Relaxed crystal structures

La2Pd4Cu3 (Cmce), relaxed in r2SCAN:
{"group": "Cmce", "cell": {"a": 5.504, "b": 15.298, "c": 7.677}, "sites": [["La", "8f", 0, 0.1141, 0.4204], ["Pd", "8e", 0.25, 0.4363, 0.25], ["Pd", "8f", 0, 0.1735, 0.0158], ["Cu", "4a", 0, 0, 0], ["Cu", "8e", 0.25, 0.2667, 0.25]]}

LaCuGa2 (Cmmm), relaxed in r2SCAN:
{"group": "Cmmm", "cell": {"a": 4.272, "b": 17.73, "c": 4.306}, "sites": [["La", "4i", 0, 0.3573, 0], ["Cu", "4j", 0, 0.0748, 0.5], ["Ga", "2a", 0, 0, 0], ["Ga", "2c", 0.5, 0, 0.5], ["Ga", "4j", 0, 0.2129, 0.5]]}

LaCuAl6 (P4/mmm), relaxed in r2SCAN:
{"group": "P4/mmm", "cell": {"a": 4.332, "c": 8.152}, "sites": [["La", "1a", 0, 0, 0], ["Cu", "1b", 0, 0, 0.5], ["Al", "2h", 0.5, 0.5, 0.1538], ["Al", "4i", 0, 0.5, 0.3365]]}
